Relaxed structures: P21/m MoTe2(001) on R-3m CaGa2As2(11-20)

5 cells of MoTe2(001) on 2 of CaGa2As2(11-20), with [120] along [2-201]; the film is strained by +5.0% and −1.7% in the plane and −1.5% along its normal. The learned potential PET-MAD placed the film on the substrate, for up to three pairs of terminations. DFT then relaxed up to 6 Å on each side of the interface, with the rest of the substrate held and the rest of the film rigid, and the same atoms of each slab alone.

The interface (48 As, 24 Ca, 48 Ga, 20 Mo and 40 Te atoms), relaxed in r2SCAN+rVV10:
180
Lattice="-4.5912 8.2967 0 -9.1824 -8.2967 0 0 0 50.4" pbc="T T F"
As -12.54 -1.856 7.382
As -5.653 -1.856 7.382
As -8.13 1.868 7.391
As -1.244 1.868 7.391
Ca -10.333 0.003 7.606
Ca -3.446 0.003 7.606
Ga -7.66 -2.998 7.849
Ga -5.364 5.299 7.849
Ga -8.41 -5.315 7.864
Ga -6.114 2.981 7.864
Ga -11.54 -2.928 9.412
Ga -4.653 -2.928 9.412
Ca -6.89 0 9.388
Ca -0.003 0 9.388
Ga -9.12 2.933 9.419
Ga -2.233 2.933 9.419
As -9.187 -1.909 9.477
As -2.3 -1.909 9.477
As -11.467 1.905 9.492
As -4.58 1.905 9.492
Ga -8.075 -5.37 11.499
Ga -7.998 -2.921 11.493
As -12.608 -1.906 11.483
As -5.721 -1.906 11.483
Ca -10.331 -0.005 11.496
Ca -3.444 -0.005 11.496
As -8.052 1.905 11.486
As -1.165 1.905 11.486
Ga -5.779 2.927 11.499
Ga -5.703 5.376 11.493
Ga -11.478 -2.937 13.462
Ga -4.591 -2.937 13.462
As -9.182 -1.917 13.462
As -2.296 -1.917 13.462
Ca -6.887 0 13.462
Ca 0 0 13.462
As -11.478 1.917 13.462
As -4.591 1.917 13.462
Ga -9.182 2.937 13.462
Ga -2.296 2.937 13.462
Ga -8.035 -5.36 15.45
Ga -8.035 -2.937 15.45
As -12.626 -1.917 15.45
As -5.739 -1.917 15.45
Ca -10.33 0 15.45
Ca -3.443 0 15.45
As -8.035 1.917 15.45
As -1.148 1.917 15.45
Ga -5.739 2.937 15.45
Ga -5.739 5.36 15.45
Ga -11.478 -2.937 17.438
Ga -4.591 -2.937 17.438
As -9.182 -1.917 17.438
As -2.296 -1.917 17.438
Ca -6.887 0 17.438
Ca 0 0 17.438
As -11.478 1.917 17.438
As -4.591 1.917 17.438
Ga -9.182 2.937 17.438
Ga -2.296 2.937 17.438
Ga -8.035 -5.36 19.426
Ga -8.035 -2.937 19.426
As -12.626 -1.917 19.426
As -5.739 -1.917 19.426
Ca -10.33 0 19.426
Ca -3.443 0 19.426
As -8.035 1.917 19.426
As -1.148 1.917 19.426
Ga -5.739 2.937 19.426
Ga -5.739 5.36 19.426
Ga -11.478 -2.937 21.414
Ga -4.591 -2.937 21.414
As -9.182 -1.917 21.414
As -2.296 -1.917 21.414
Ca -6.887 0 21.414
Ca 0 0 21.414
As -11.478 1.917 21.414
As -4.591 1.917 21.414
Ga -9.182 2.937 21.414
Ga -2.296 2.937 21.414
Ga -8.035 -5.36 23.402
Ga -8.035 -2.937 23.402
As -12.626 -1.917 23.402
As -5.739 -1.917 23.402
Ca -10.33 0 23.402
Ca -3.443 0 23.402
As -8.035 1.917 23.402
As -1.148 1.917 23.402
Ga -5.739 2.937 23.402
Ga -5.739 5.36 23.402
As -11.482 1.901 25.349
Ga -11.457 -2.908 25.407
Ga -4.569 -2.92 25.407
As -9.167 -1.902 25.354
As -2.287 -1.911 25.351
Ca -6.887 0 25.435
Ca -0.004 0.009 25.394
As -4.608 1.904 25.366
Ga -9.204 2.92 25.409
Ga -2.321 2.915 25.412
Ga -8.018 -5.389 27.363
Ga -8.044 -2.96 27.352
As -5.735 -1.941 27.443
As -12.664 -1.82 27.391
As -1.123 1.85 27.413
As -8.038 1.94 27.447
Ga -5.719 2.94 27.398
Ga -5.744 5.378 27.362
Ca -10.352 0.032 27.494
Ca -3.423 -0.037 27.486
Ga -11.104 -2.998 28.877
Ga -2.701 3.023 28.927
Ga -4.193 -2.998 29.18
Ga -9.57 2.995 29.192
As -9.053 -1.949 29.338
As -7.065 -6.373 29.371
As -4.708 1.887 29.376
As -6.7 6.377 29.361
Ca -6.898 -0.007 29.506
Ca -0.067 0.063 29.893
Te -11.259 -4.225 32.226
Te -10.404 -0.915 32.228
Te -2.919 0.78 32.232
Te -9.381 2.353 32.237
Te -4.041 -2.562 32.311
Te -8.484 -6.764 32.814
Te -7.535 -3.447 32.792
Te -6.612 -0.073 32.774
Te -5.713 3.266 32.787
Te -4.769 6.569 32.811
Mo -5.137 -4.158 34.198
Mo -11.504 -2.38 34.184
Mo -4.146 -0.607 34.17
Mo -10.62 0.878 34.176
Mo -3.234 2.66 34.174
Mo -9.598 -4.699 34.291
Mo -8.657 -1.331 34.258
Mo -7.712 2.044 34.299
Mo -6.84 5.344 34.294
Mo -1.344 0.301 34.358
Te -6.191 -1.96 35.626
Te -7.141 -5.303 35.669
Te -12.616 -0.317 35.711
Te -5.279 1.391 35.675
Te -4.381 4.688 35.666
Te -9.774 -2.814 36.215
Te -8.868 0.511 36.208
Te -7.995 3.859 36.245
Te -2.525 -1.135 36.267
Te -1.574 2.186 36.262
Te -5.981 -3.812 39.081
Te -12.408 -2.152 39.081
Te -5.062 -0.493 39.081
Te -11.49 1.166 39.081
Te -4.144 2.826 39.081
Te -9.677 -4.638 39.689
Te -8.759 -1.319 39.689
Te -1.413 0.34 39.689
Te -7.84 1.999 39.689
Te -6.922 5.318 39.689
Mo -4.826 -2.348 41.014
Mo -11.254 -0.689 41.014
Mo -3.908 0.971 41.014
Mo -10.336 2.63 41.014
Mo -2.99 4.29 41.014
Mo -8.539 -6.728 41.185
Mo -7.621 -3.409 41.185
Mo -6.703 -0.09 41.185
Mo -5.784 3.228 41.185
Mo -4.866 6.547 41.185
Te -10.116 -2.776 42.54
Te -2.77 -1.117 42.54
Te -9.198 0.542 42.54
Te -1.852 2.202 42.54
Te -8.279 3.861 42.54
Te -7.373 -5.263 43.12
Te -6.455 -1.944 43.12
Te -12.883 -0.285 43.12
Te -5.537 1.375 43.12
Te -4.619 4.693 43.12

The strained slab of P21/m MoTe2(001) alone (20 Mo and 40 Te atoms), relaxed in r2SCAN+rVV10:
60
Lattice="-4.5912 8.2967 0 -9.1824 -8.2967 0 0 0 24" pbc="T T F"
Te -11.252 -4.237 6.518
Te -3.908 -2.578 6.518
Te -10.334 -0.919 6.518
Te -2.989 0.741 6.518
Te -9.416 2.4 6.518
Te -8.436 -6.725 7.076
Te -7.517 -3.405 7.076
Te -6.6 -0.086 7.075
Te -5.682 3.233 7.076
Te -4.763 6.551 7.076
Mo -5.05 -4.056 8.464
Mo -11.478 -2.397 8.463
Mo -4.133 -0.737 8.463
Mo -10.56 0.921 8.463
Mo -3.213 2.582 8.463
Mo -9.559 -4.628 8.595
Mo -8.641 -1.308 8.595
Mo -1.296 0.35 8.595
Mo -7.722 2.01 8.595
Mo -6.805 5.328 8.595
Te -7.092 -5.275 9.947
Te -6.173 -1.956 9.947
Te -12.601 -0.296 9.946
Te -5.254 1.364 9.948
Te -4.337 4.682 9.947
Te -9.775 -2.79 10.536
Te -2.43 -1.131 10.537
Te -8.856 0.529 10.537
Te -1.511 2.188 10.537
Te -7.938 3.848 10.537
Te -5.932 -3.815 13.386
Te -12.36 -2.155 13.386
Te -5.014 -0.496 13.386
Te -11.441 1.163 13.386
Te -4.096 2.823 13.386
Te -9.628 -4.641 13.993
Te -8.71 -1.323 13.993
Te -1.364 0.337 13.993
Te -7.792 1.996 13.993
Te -6.874 5.315 13.993
Mo -4.778 -2.351 15.319
Mo -11.205 -0.692 15.319
Mo -3.859 0.968 15.319
Mo -10.287 2.627 15.319
Mo -2.941 4.286 15.319
Mo -8.491 -6.731 15.49
Mo -7.572 -3.412 15.49
Mo -6.654 -0.093 15.49
Mo -5.736 3.225 15.49
Mo -4.818 6.544 15.49
Te -10.067 -2.779 16.844
Te -2.721 -1.12 16.844
Te -9.149 0.539 16.844
Te -1.803 2.199 16.844
Te -8.231 3.858 16.844
Te -7.325 -5.266 17.425
Te -6.406 -1.947 17.425
Te -12.834 -0.288 17.425
Te -5.488 1.371 17.425
Te -4.57 4.69 17.425

The interface (48 As, 24 Ca, 48 Ga, 20 Mo and 40 Te atoms), relaxed in r2SCAN+rVV10:
180
Lattice="-4.5912 8.2967 0 -9.1824 -8.2967 0 0 0 50.4" pbc="T T F"
As -12.54 -1.856 7.379
As -5.653 -1.856 7.379
As -8.13 1.868 7.389
As -1.244 1.868 7.389
Ca -10.333 0.003 7.604
Ca -3.446 0.003 7.604
Ga -7.66 -2.998 7.847
Ga -5.364 5.299 7.847
Ga -8.41 -5.315 7.861
Ga -6.114 2.981 7.861
Ga -11.54 -2.928 9.41
Ga -4.653 -2.928 9.41
Ca -6.89 0 9.386
Ca -0.003 0 9.386
Ga -9.12 2.933 9.417
Ga -2.233 2.933 9.417
As -9.187 -1.909 9.475
As -2.3 -1.909 9.475
As -11.467 1.905 9.489
As -4.58 1.905 9.489
Ga -8.075 -5.37 11.496
Ga -7.998 -2.921 11.49
As -12.608 -1.906 11.481
As -5.721 -1.906 11.481
Ca -10.331 -0.005 11.493
Ca -3.444 -0.005 11.493
As -8.052 1.905 11.483
As -1.165 1.905 11.483
Ga -5.779 2.927 11.496
Ga -5.703 5.376 11.49
Ga -11.478 -2.937 13.459
Ga -4.591 -2.937 13.459
As -9.182 -1.917 13.459
As -2.296 -1.917 13.459
Ca -6.887 0 13.459
Ca 0 0 13.459
As -11.478 1.917 13.459
As -4.591 1.917 13.459
Ga -9.182 2.937 13.459
Ga -2.296 2.937 13.459
Ga -8.035 -5.36 15.447
Ga -8.035 -2.937 15.447
As -12.626 -1.917 15.447
As -5.739 -1.917 15.447
Ca -10.33 0 15.447
Ca -3.443 0 15.447
As -8.035 1.917 15.447
As -1.148 1.917 15.447
Ga -5.739 2.937 15.447
Ga -5.739 5.36 15.447
Ga -11.478 -2.937 17.435
Ga -4.591 -2.937 17.435
As -9.182 -1.917 17.435
As -2.296 -1.917 17.435
Ca -6.887 0 17.435
Ca 0 0 17.435
As -11.478 1.917 17.435
As -4.591 1.917 17.435
Ga -9.182 2.937 17.435
Ga -2.296 2.937 17.435
Ga -8.035 -5.36 19.423
Ga -8.035 -2.937 19.423
As -12.626 -1.917 19.423
As -5.739 -1.917 19.423
Ca -10.33 0 19.423
Ca -3.443 0 19.423
As -8.035 1.917 19.423
As -1.148 1.917 19.423
Ga -5.739 2.937 19.423
Ga -5.739 5.36 19.423
Ga -11.478 -2.937 21.411
Ga -4.591 -2.937 21.411
As -9.182 -1.917 21.411
As -2.296 -1.917 21.411
Ca -6.887 0 21.411
Ca 0 0 21.411
As -11.478 1.917 21.411
As -4.591 1.917 21.411
Ga -9.182 2.937 21.411
Ga -2.296 2.937 21.411
Ga -8.035 -5.36 23.399
Ga -8.035 -2.937 23.399
As -12.626 -1.917 23.399
As -5.739 -1.917 23.399
Ca -10.33 0 23.399
Ca -3.443 0 23.399
As -8.035 1.917 23.399
As -1.148 1.917 23.399
Ga -5.739 2.937 23.399
Ga -5.739 5.36 23.399
As -2.29 -1.901 25.347
As -11.486 1.911 25.347
Ga -11.452 -2.913 25.411
Ga -4.57 -2.919 25.405
As -9.165 -1.902 25.362
Ca -6.885 0.002 25.43
As -4.606 1.903 25.351
Ga -9.204 2.922 25.402
Ga -2.317 2.911 25.403
Ca -4.585 8.286 25.392
Ga -5.726 2.962 27.349
Ga -8.03 -5.374 27.353
Ga -8.056 -2.938 27.393
As -5.736 -1.935 27.441
As -12.649 -1.847 27.412
As -1.108 1.821 27.386
As -8.034 1.941 27.437
Ga -5.753 5.391 27.362
Ca -10.348 0.037 27.48
Ca -3.421 -0.029 27.488
Ga -11.069 -3.022 28.924
Ga -2.667 3 28.869
Ga -4.2 -2.987 29.181
Ga -9.577 3.006 29.161
As -4.716 1.95 29.335
As -7.068 -6.37 29.351
As -9.064 -1.884 29.372
As -6.705 6.38 29.369
Ca -6.871 0.008 29.503
Ca -13.703 -0.049 29.891
Te -4.373 -2.35 32.239
Te -10.83 -0.741 32.232
Te -3.339 0.93 32.231
Te -2.493 4.259 32.224
Te -9.724 2.584 32.278
Te -8.978 -6.55 32.812
Te -8.03 -3.243 32.785
Te -7.119 0.092 32.776
Te -6.205 3.454 32.794
Te -5.255 6.779 32.816
Mo -10.515 -2.614 34.166
Mo -3.137 -0.879 34.166
Mo -9.597 0.669 34.157
Mo -2.244 2.412 34.175
Mo -8.629 4.13 34.184
Mo -6.907 -5.312 34.296
Mo -6.025 -2.023 34.313
Mo -5.08 1.346 34.274
Mo -4.15 4.7 34.304
Mo -12.4 -0.287 34.367
Te -7.551 1.976 35.632
Te -9.378 -4.659 35.663
Te -8.482 -1.357 35.668
Te -1.147 0.338 35.7
Te -6.621 5.311 35.659
Te -4.849 -0.505 36.217
Te -3.94 2.823 36.228
Te -5.736 -3.848 36.251
Te -12.153 -2.174 36.266
Te -11.207 1.158 36.266
Te -9.273 -6.483 39.109
Te -8.355 -3.164 39.109
Te -7.436 0.155 39.109
Te -6.518 3.473 39.109
Te -5.6 6.792 39.109
Te -4.659 -2.341 39.72
Te -11.086 -0.682 39.72
Te -3.74 0.977 39.72
Te -10.168 2.637 39.72
Te -2.822 4.296 39.72
Mo -9.511 -4.635 41.044
Mo -8.592 -1.316 41.044
Mo -1.247 0.343 41.044
Mo -7.674 2.002 41.044
Mo -6.756 5.321 41.044
Mo -7.633 -6.893 41.217
Mo -6.715 -3.574 41.217
Mo -5.796 -0.256 41.217
Mo -4.878 3.063 41.217
Mo -3.96 6.382 41.217
Te -10.65 -2.55 42.576
Te -3.304 -0.891 42.576
Te -9.732 0.769 42.576
Te -2.386 2.428 42.576
Te -8.814 4.088 42.576
Te -7.883 -5.037 43.151
Te -6.964 -1.718 43.151
Te -13.392 -0.059 43.151
Te -6.046 1.6 43.151
Te -5.128 4.919 43.151

The strained slab of P21/m MoTe2(001) alone (20 Mo and 40 Te atoms), relaxed in r2SCAN+rVV10:
60
Lattice="-4.5912 8.2967 0 -9.1824 -8.2967 0 0 0 24" pbc="T T F"
Te -4.298 -2.386 6.561
Te -10.726 -0.727 6.561
Te -3.38 0.933 6.561
Te -9.808 2.592 6.561
Te -2.462 4.251 6.561
Te -8.929 -6.537 7.128
Te -8.011 -3.219 7.128
Te -7.093 0.1 7.128
Te -6.174 3.419 7.128
Te -5.256 6.737 7.128
Mo -10.499 -2.572 8.5
Mo -3.153 -0.913 8.5
Mo -9.58 0.747 8.5
Mo -2.234 2.406 8.5
Mo -8.662 4.065 8.5
Mo -6.886 -5.304 8.658
Mo -5.968 -1.985 8.658
Mo -12.396 -0.326 8.658
Mo -5.05 1.333 8.658
Mo -4.132 4.652 8.658
Te -9.381 -4.66 9.988
Te -8.463 -1.342 9.988
Te -1.117 0.318 9.988
Te -7.545 1.977 9.988
Te -6.626 5.296 9.988
Te -5.733 -3.832 10.592
Te -12.161 -2.172 10.592
Te -4.815 -0.513 10.592
Te -11.242 1.146 10.592
Te -3.897 2.806 10.592
Te -9.182 -6.484 13.379
Te -8.264 -3.166 13.379
Te -7.346 0.153 13.379
Te -6.428 3.472 13.379
Te -5.509 6.79 13.379
Te -4.568 -2.343 13.99
Te -10.996 -0.684 13.99
Te -3.65 0.975 13.99
Te -10.077 2.635 13.99
Te -2.731 4.294 13.99
Mo -9.42 -4.637 15.314
Mo -8.502 -1.318 15.314
Mo -1.156 0.341 15.314
Mo -7.583 2 15.314
Mo -6.665 5.319 15.314
Mo -6.624 -3.576 15.487
Mo -5.706 -0.257 15.487
Mo -12.133 1.402 15.487
Mo -4.787 3.061 15.487
Mo -3.869 6.38 15.487
Te -10.559 -2.552 16.846
Te -3.214 -0.892 16.846
Te -9.641 0.767 16.846
Te -2.295 2.426 16.846
Te -8.723 4.086 16.846
Te -7.792 -5.039 17.421
Te -6.873 -1.72 17.421
Te -13.301 -0.061 17.421
Te -5.955 1.598 17.421
Te -5.037 4.917 17.421
